Relaxed structures from a DFT study of Mg on Ga's site at the Ga core of the 90° Shockley partial in GaAs (F-43m)

They can include metastable forms and reference structures, such as a clean host or a free molecule. Learned potentials proposed many of the starting structures, and made any amorphous part.

The defect in the dipole's cell (As288Ga287Mg, charge -1), relaxed in r2SCAN:
576
Lattice="19.6274 -19.6999 0.0151 21.968 19.6999 -0.0305 0 0 16.0337" pbc="T T T"
Ga 22.719 -15.998 0.009
As 15.68 -13.529 0.01
As 22.624 -13.541 0.006
Ga 18.003 -12.709 0.011
As 17.972 -10.25 0.009
As 10.981 -10.247 0.021
Ga 20.293 -9.435 0.006
As 20.327 -6.976 0.007
As 27.202 -6.992 0
Ga 22.644 -6.153 0.003
Ga 29.505 -6.199 0.018
Ga 8.595 -6.111 0.017
Ga 15.708 -6.136 0.002
As 8.504 -3.658 0.016
As 22.766 -3.692 0.002
As 29.561 -3.74 0.012
Ga 3.811 -2.863 0.013
Ga 18.192 -2.865 0.001
Ga 25.085 -2.863 -0.007
As 18.533 -0.422 0.002
Ga 1.106 0.416 0.02
As 35.443 2.83 0.003
As 21.142 2.872 -0.004
Ga 23.469 3.708 -0.006
Ga 37.755 3.713 -0.012
As 30.601 6.11 0.03
As 16.704 6.175 0.01
As 23.58 6.163 -0.002
Ga 12.147 6.995 -0.011
Ga 18.989 6.984 -0.003
Ga 25.907 6.979 0.002
Ga 32.938 6.965 0
As 19.022 9.435 0.003
As 25.945 9.439 -0.002
Ga 14.425 10.201 0.027
Ga 21.315 10.263 -0.007
Ga 28.27 10.265 0.01
As 21.279 12.72 -0.01
As 28.245 12.728 -0.006
Ga 16.685 13.464 -0.01
Ga 23.581 13.545 -0.013
As 23.473 16.001 -0.023
Ga 18.847 16.8 -0.021
As 3.447 -0.413 0.075
Ga 7.918 0.406 0.052
Ga 30.585 3.625 0.085
As 14.402 12.644 0.067
Ga 31.871 -3.015 0.215
Ga 13.887 0.646 0.267
As 32.428 -0.624 0.723
Ga 11.634 0.617 1.312
As 34.721 -0.614 1.741
Ga 12.182 -6.041 1.943
As 12.244 -3.563 1.85
As 28.791 -0.471 1.949
Ga 24.326 0.428 1.932
As 10.834 2.862 1.903
Ga 8.714 6.998 1.944
As 16.978 -16.814 2.011
Ga 19.285 -15.985 2.015
As 19.171 -13.533 2.012
As 26.049 -13.51 1.987
Ga 14.472 -12.74 2.016
Ga 21.479 -12.717 2.009
As 14.468 -10.259 2.009
As 21.442 -10.261 2.007
As 28.309 -10.265 1.988
Ga 30.618 -9.511 2
Ga 9.817 -9.381 2.03
Ga 16.805 -9.431 2.015
Ga 23.745 -9.436 2.006
As 30.604 -7.08 2.007
As 16.844 -6.965 2.019
As 23.771 -6.982 2.005
As 9.831 -6.892 2.017
Ga 19.18 -6.15 2.012
Ga 26.076 -6.176 2.001
As 5.027 -3.665 2.026
As 19.308 -3.691 2.017
As 26.168 -3.717 1.998
Ga 35.104 -3.034 2.007
Ga 21.644 -2.856 2.002
Ga 28.47 -2.929 2.013
Ga 14.689 -2.795 1.977
As 21.972 -0.408 1.984
Ga 17.492 0.416 2.031
Ga 39.271 0.433 1.971
As 4.233 2.872 1.997
As 17.705 2.871 2.002
As 24.638 2.875 1.987
Ga 34.154 3.579 2.008
Ga 6.493 3.747 1.957
Ga 20.005 3.694 2.002
Ga 27.008 3.674 1.997
Mg 13.166 3.79 1.979
As 27.087 6.143 2
As 34.101 6.079 1.995
As 20.122 6.151 2.002
As 13.268 6.298 2
Ga 15.554 6.998 2.008
Ga 22.426 6.985 2.002
Ga 29.434 6.95 2.04
As 15.594 9.434 2.025
As 22.469 9.445 2
As 29.463 9.437 2.014
Ga 17.874 10.251 2.007
Ga 24.782 10.273 2.001
As 17.835 12.698 2.006
As 24.76 12.734 1.995
Ga 20.117 13.529 1.996
Ga 27.078 13.574 2.001
As 20.005 15.982 1.983
Ga 22.285 16.82 1.98
As 21.957 19.276 1.984
Ga 32.889 -6.305 2.114
Ga 7.349 -2.783 2.063
As 15.203 -0.39 2.066
Ga 4.653 0.425 2.062
As 31.708 2.776 2.137
As 32.853 -3.871 2.238
As 7.036 -0.331 2.197
Ga 31.034 0.401 2.453
As 11.782 -0.363 3.647
Ga 11.206 -2.74 3.917
As 38.073 -0.428 3.913
Ga 27.646 0.409 3.903
Ga 35.691 0.418 3.879
Ga 9.831 3.781 3.917
As 9.855 6.223 3.939
As 20.435 -16.824 4.017
Ga 22.729 -15.997 4.02
As 15.676 -13.541 4.014
As 22.62 -13.546 4.013
Ga 18.001 -12.718 4.014
Ga 24.914 -12.727 4.005
As 10.982 -10.257 4.026
As 17.974 -10.26 4.012
As 24.868 -10.278 4.007
Ga 27.165 -9.484 3.996
Ga 13.306 -9.382 4.005
Ga 20.294 -9.442 4.01
As 20.33 -6.984 4.01
As 27.159 -7.047 4.005
As 13.326 -6.895 3.983
Ga 29.467 -6.333 4.011
Ga 22.643 -6.154 4.007
Ga 15.685 -6.105 4.02
Ga 8.675 -5.992 4.027
As 29.46 -3.916 4
As 36.235 -3.766 4.031
As 22.762 -3.698 4.002
As 15.78 -3.642 4.029
As 8.705 -3.487 4.031
Ga 3.785 -2.875 4.018
Ga 25.075 -2.875 3.998
Ga 18.162 -2.845 4.018
As 3.445 -0.42 4.015
As 25.348 -0.421 3.973
Ga 1.128 0.422 3.994
Ga 20.87 0.422 4.023
As 14.313 2.822 4.018
As 28.15 2.833 4.024
As 21.155 2.873 4.001
As 35.413 2.86 3.995
As 7.54 3.003 4.009
Ga 16.571 3.656 4.024
Ga 23.483 3.704 3.994
Ga 37.752 3.701 3.978
As 16.671 6.124 4.004
As 23.594 6.166 3.999
Ga 12.145 7.037 3.986
Ga 18.964 6.951 4.005
Ga 25.922 6.991 4.001
Ga 32.94 6.951 4.008
As 19.008 9.409 4.006
As 12.118 9.463 4.023
As 25.969 9.461 4
Ga 14.435 10.191 4.034
Ga 21.302 10.247 4.005
Ga 28.299 10.307 4.009
As 21.27 12.705 4
As 28.307 12.79 3.999
Ga 16.685 13.482 4.019
Ga 23.57 13.533 3.996
As 23.455 15.988 3.986
Ga 18.849 16.82 3.98
As 18.523 -0.404 4.074
Ga 14.086 0.39 4.09
Ga 30.568 3.616 4.132
As 30.596 6.103 4.073
As 14.421 12.623 4.079
Ga 31.669 -3.043 4.242
Ga 8.079 0.621 4.283
As 31.155 -0.637 4.77
Ga 10.321 0.605 5.32
As 28.852 -0.619 5.762
As 34.775 -0.478 5.927
Ga 39.249 0.42 5.927
As 10.943 2.927 5.901
As 16.955 -16.824 6.016
Ga 19.269 -15.997 6.019
As 19.161 -13.542 6.021
As 26.043 -13.503 6.027
Ga 14.509 -12.698 6.018
Ga 21.471 -12.726 6.019
As 21.433 -10.269 6.017
As 28.308 -10.264 6.003
As 14.486 -10.232 6.005
Ga 30.604 -9.472 6.037
Ga 9.817 -9.387 6.03
Ga 16.82 -9.423 6.014
Ga 23.736 -9.446 6.008
As 16.858 -6.966 6.009
As 23.757 -6.996 6.012
As 30.598 -7.043 6.044
As 9.829 -6.898 6.029
Ga 19.191 -6.152 6.013
Ga 26.062 -6.205 6.01
Ga 12.178 -6.051 6.01
As 26.129 -3.757 6.01
As 5 -3.696 6.014
As 19.32 -3.697 6.008
As 12.235 -3.569 6.009
Ga 28.425 -3.024 5.985
Ga 21.654 -2.863 6.009
Ga 35.077 -2.943 6.018
Ga 7.308 -2.806 6.012
As 21.991 -0.416 6.017
Ga 24.306 0.44 5.997
As 4.213 2.874 6.02
As 17.72 2.861 6.022
As 24.623 2.885 6.006
Ga 13.253 3.686 5.979
Ga 20.025 3.684 6.013
Ga 26.976 3.703 6
Ga 34.233 3.694 6.037
Ga 6.474 3.756 6.029
As 13.251 6.149 5.979
As 20.122 6.145 6.007
As 27.076 6.164 6.013
As 34.154 6.157 6.011
Ga 15.546 6.944 6.009
Ga 8.716 6.992 5.954
Ga 22.429 6.975 6.004
Ga 29.419 6.978 6.048
As 15.57 9.392 6.035
As 22.468 9.434 6.006
As 29.456 9.454 6.022
Ga 17.862 10.214 6.009
Ga 24.781 10.259 6.005
As 17.836 12.663 6.009
As 24.75 12.718 5.999
Ga 20.112 13.527 6.001
Ga 27.066 13.551 5.997
As 20.003 15.986 5.989
Ga 22.286 16.826 5.989
As 21.973 19.286 5.963
Ga 32.897 -6.292 6.092
Ga 14.652 -2.8 6.071
As 6.755 -0.398 6.088
Ga 4.473 0.413 6.054
Ga 17.332 0.417 6.08
As 32.866 -3.856 6.173
As 14.95 -0.365 6.226
As 31.907 2.828 6.151
Ga 32.549 0.445 6.459
As 10.202 -0.384 7.633
Ga 10.819 -2.769 7.913
As 25.51 -0.42 7.937
Ga 27.899 0.422 7.897
Ga 35.928 0.393 7.882
Ga 9.874 3.764 7.919
As 20.42 -16.827 8.029
Ga 22.711 -15.998 8.031
As 15.679 -13.53 8.026
As 22.622 -13.54 8.025
Ga 18.003 -12.711 8.027
Ga 24.907 -12.68 8.017
As 17.971 -10.252 8.023
As 10.981 -10.248 8.038
As 24.877 -10.236 8.017
Ga 13.317 -9.414 8.015
Ga 20.292 -9.435 8.021
Ga 27.184 -9.442 8.005
As 20.327 -6.977 8.022
As 27.201 -6.991 8.017
As 13.359 -6.945 7.992
Ga 15.711 -6.15 8.022
Ga 22.644 -6.153 8.018
Ga 29.502 -6.195 8.039
Ga 8.597 -6.11 8.034
As 36.225 -3.796 8.004
As 8.505 -3.655 8.033
As 15.844 -3.701 8.021
As 22.767 -3.693 8.016
As 29.559 -3.737 8.031
Ga 3.809 -2.865 8.03
Ga 18.198 -2.872 8.02
Ga 25.085 -2.863 8.009
As 18.545 -0.429 8.023
As 38.223 -0.436 7.964
Ga 1.104 0.415 8.037
Ga 20.861 0.42 8.004
As 35.441 2.829 8.019
As 7.625 2.879 7.997
As 21.157 2.869 8.018
As 28.188 2.861 7.981
As 14.363 2.996 8.024
Ga 16.645 3.743 8.017
Ga 23.48 3.708 8.013
Ga 37.753 3.713 8.003
As 30.601 6.11 8.047
As 9.841 6.2 7.959
As 16.707 6.181 8.019
As 23.583 6.164 8.014
Ga 12.143 6.969 7.981
Ga 18.999 6.985 8.013
Ga 25.91 6.98 8.019
Ga 32.938 6.964 8.016
As 12.13 9.405 8.002
As 19.02 9.434 8.018
As 25.947 9.44 8.015
Ga 14.426 10.197 8.039
Ga 21.315 10.262 8.01
Ga 28.272 10.266 8.027
As 21.278 12.718 8.007
As 28.247 12.729 8.01
Ga 16.684 13.46 8.007
Ga 23.58 13.544 8.004
As 23.471 15.999 7.994
Ga 18.846 16.798 7.996
As 3.445 -0.415 8.093
Ga 7.91 0.399 8.071
Ga 30.587 3.625 8.101
As 14.401 12.639 8.084
Ga 31.87 -3.015 8.232
Ga 13.898 0.612 8.293
As 32.428 -0.624 8.741
Ga 11.649 0.609 9.318
As 34.721 -0.615 9.758
As 12.247 -3.567 9.868
Ga 24.332 0.427 9.95
As 10.967 2.929 9.911
As 16.972 -16.816 10.028
Ga 19.276 -15.986 10.031
As 19.168 -13.534 10.029
As 26.045 -13.507 10.004
Ga 14.472 -12.742 10.033
Ga 21.476 -12.715 10.026
As 14.468 -10.262 10.026
As 21.439 -10.26 10.024
As 28.305 -10.262 10.005
Ga 30.616 -9.514 10.016
Ga 9.818 -9.382 10.046
Ga 16.806 -9.439 10.032
Ga 23.742 -9.433 10.023
As 30.603 -7.083 10.023
As 16.848 -6.976 10.038
As 23.769 -6.98 10.022
As 9.831 -6.892 10.033
Ga 19.183 -6.156 10.029
Ga 26.074 -6.175 10.018
Ga 12.183 -6.046 9.96
As 5.024 -3.668 10.043
As 19.314 -3.697 10.035
As 26.167 -3.716 10.015
Ga 35.104 -3.036 10.024
Ga 21.649 -2.86 10.019
Ga 28.468 -2.925 10.03
Ga 14.694 -2.813 9.997
As 28.79 -0.468 9.966
As 21.98 -0.412 10.003
Ga 39.269 0.431 9.987
As 4.233 2.871 10.015
As 17.724 2.866 10.021
As 24.65 2.874 10.003
Ga 34.153 3.578 10.025
Ga 20.024 3.696 10.02
Ga 27.015 3.675 10.014
Ga 6.492 3.75 9.976
Ga 13.213 3.815 9.984
As 27.09 6.144 10.017
As 34.1 6.078 10.011
As 13.265 6.236 10.017
As 20.127 6.152 10.019
Ga 8.708 7.003 9.961
Ga 15.571 6.974 10.026
Ga 22.432 6.986 10.019
As 15.577 9.414 10.041
As 22.47 9.445 10.017
As 29.464 9.437 10.031
Ga 17.865 10.234 10.024
Ga 24.783 10.273 10.018
As 17.828 12.684 10.023
As 24.759 12.734 10.012
Ga 20.112 13.521 10.012
Ga 27.078 13.572 10.018
As 20.001 15.976 10
Ga 22.281 16.815 9.997
As 21.953 19.272 10.001
Ga 32.888 -6.307 10.131
Ga 7.347 -2.788 10.08
As 15.218 -0.406 10.085
Ga 4.647 0.423 10.08
Ga 17.506 0.408 10.05
Ga 29.436 6.95 10.057
As 7.03 -0.336 10.217
As 31.707 2.777 10.154
As 32.853 -3.873 10.255
Ga 31.034 0.401 10.47
As 11.76 -0.361 11.648
Ga 11.2 -2.746 11.93
As 38.072 -0.429 11.93
Ga 27.647 0.411 11.922
Ga 35.69 0.417 11.896
Ga 9.86 3.795 11.947
As 20.428 -16.825 12.03
Ga 22.719 -15.996 12.03
As 15.675 -13.542 12.032
As 22.617 -13.545 12.029
Ga 18.001 -12.72 12.032
Ga 24.911 -12.723 12.023
As 10.982 -10.258 12.043
As 17.974 -10.263 12.032
As 24.864 -10.276 12.023
Ga 27.162 -9.483 12.015
Ga 13.307 -9.385 12.021
Ga 20.293 -9.443 12.029
As 20.331 -6.986 12.029
As 27.158 -7.046 12.021
As 13.328 -6.899 11.999
Ga 29.465 -6.329 12.023
Ga 22.643 -6.155 12.025
Ga 15.687 -6.115 12.036
Ga 8.675 -5.995 12.044
As 29.458 -3.913 12.015
As 36.234 -3.769 12.048
As 15.788 -3.654 12.043
As 22.764 -3.699 12.022
As 8.703 -3.49 12.047
Ga 3.783 -2.877 12.035
Ga 18.167 -2.851 12.033
Ga 25.076 -2.875 12.016
As 3.44 -0.423 12.032
As 25.35 -0.421 11.992
Ga 1.124 0.42 12.01
Ga 20.877 0.419 12.039
As 28.152 2.834 12.043
As 14.287 2.864 11.952
As 21.173 2.87 12.013
As 35.412 2.86 12.013
As 7.569 2.998 12.004
Ga 16.582 3.675 12.019
Ga 23.496 3.704 12.008
Ga 37.75 3.701 11.995
As 16.677 6.133 12.03
As 9.847 6.229 11.959
As 23.597 6.166 12.017
Ga 12.14 7.01 12.026
Ga 18.975 6.955 12.023
Ga 25.925 6.992 12.018
Ga 32.94 6.951 12.025
As 12.125 9.442 12.025
As 19.007 9.41 12.024
As 25.97 9.461 12.017
Ga 21.303 10.248 12.021
Ga 28.3 10.307 12.026
As 21.268 12.705 12.016
As 28.307 12.79 12.016
Ga 16.684 13.478 12.035
Ga 23.569 13.532 12.013
As 23.453 15.986 12.003
Ga 18.848 16.817 11.997
As 18.53 -0.409 12.094
Ga 14.062 0.392 12.071
As 30.596 6.103 12.09
Ga 14.435 10.187 12.056
As 14.419 12.619 12.095
Ga 30.57 3.617 12.15
Ga 31.669 -3.042 12.258
Ga 8.074 0.609 12.303
As 31.155 -0.637 12.787
Ga 10.314 0.602 13.342
As 28.852 -0.618 13.78
As 34.776 -0.478 13.944
Ga 39.248 0.421 13.944
As 10.942 2.922 13.927
As 16.955 -16.824 14.033
Ga 19.269 -15.997 14.037
As 19.161 -13.542 14.039
As 26.043 -13.504 14.038
Ga 14.509 -12.698 14.036
Ga 21.471 -12.726 14.037
As 21.433 -10.269 14.036
As 28.308 -10.265 14.017
As 14.486 -10.232 14.023
Ga 30.605 -9.472 14.04
Ga 9.818 -9.387 14.047
Ga 16.82 -9.423 14.033
Ga 23.736 -9.447 14.028
As 16.858 -6.966 14.029
As 23.757 -6.996 14.031
As 30.598 -7.043 14.05
As 9.829 -6.898 14.046
Ga 19.191 -6.152 14.031
Ga 26.062 -6.205 14.028
Ga 12.179 -6.05 14.023
As 26.129 -3.757 14.028
As 5 -3.697 14.03
As 19.32 -3.697 14.027
As 12.236 -3.569 14.019
Ga 28.426 -3.024 14.002
Ga 21.654 -2.863 14.027
Ga 35.077 -2.942 14.034
Ga 7.308 -2.806 14.03
As 21.99 -0.416 14.037
Ga 24.306 0.44 14.016
As 4.211 2.874 14.02
As 17.726 2.861 14.014
As 24.623 2.885 14.026
Ga 13.251 3.69 13.971
Ga 20.029 3.684 14.009
Ga 26.976 3.703 14.019
Ga 6.472 3.754 14.021
As 20.123 6.146 14.026
As 13.25 6.152 14.012
As 27.076 6.164 14.031
As 34.154 6.157 14.028
Ga 15.546 6.945 14.04
Ga 8.716 6.991 13.988
Ga 22.43 6.976 14.02
As 22.468 9.435 14.022
As 29.456 9.454 14.039
Ga 17.862 10.215 14.03
Ga 24.781 10.259 14.021
As 17.836 12.664 14.027
As 24.75 12.718 14.015
Ga 20.112 13.527 14.019
Ga 27.066 13.55 14.013
As 20.003 15.987 14.005
Ga 22.286 16.826 14.006
As 21.973 19.286 13.981
Ga 32.897 -6.291 14.108
Ga 14.652 -2.784 14.065
As 6.751 -0.399 14.109
Ga 4.471 0.413 14.068
Ga 17.322 0.419 14.088
Ga 34.233 3.695 14.055
Ga 29.419 6.978 14.066
As 15.57 9.393 14.056
As 32.866 -3.856 14.188
As 14.932 -0.344 14.22
As 31.907 2.828 14.169
Ga 32.55 0.446 14.476
As 10.206 -0.396 15.643
Ga 10.817 -2.775 15.922
Ga 27.899 0.421 15.915
Ga 35.929 0.394 15.9
As 20.426 -16.826 16.043
Ga 24.91 -12.684 16.033
As 24.881 -10.239 16.033
Ga 13.316 -9.41 16.032
Ga 27.187 -9.443 16.023
As 13.358 -6.94 16.008
As 36.226 -3.793 16.021
As 15.834 -3.683 16.029
As 25.508 -0.42 15.956
As 38.224 -0.435 15.982
Ga 20.851 0.424 16.018
As 7.595 2.881 15.989
As 28.186 2.861 16
As 14.386 2.991 15.958
Ga 9.848 3.747 15.953
Ga 16.639 3.729 16.004
As 9.85 6.192 15.979
As 12.124 9.426 16.006
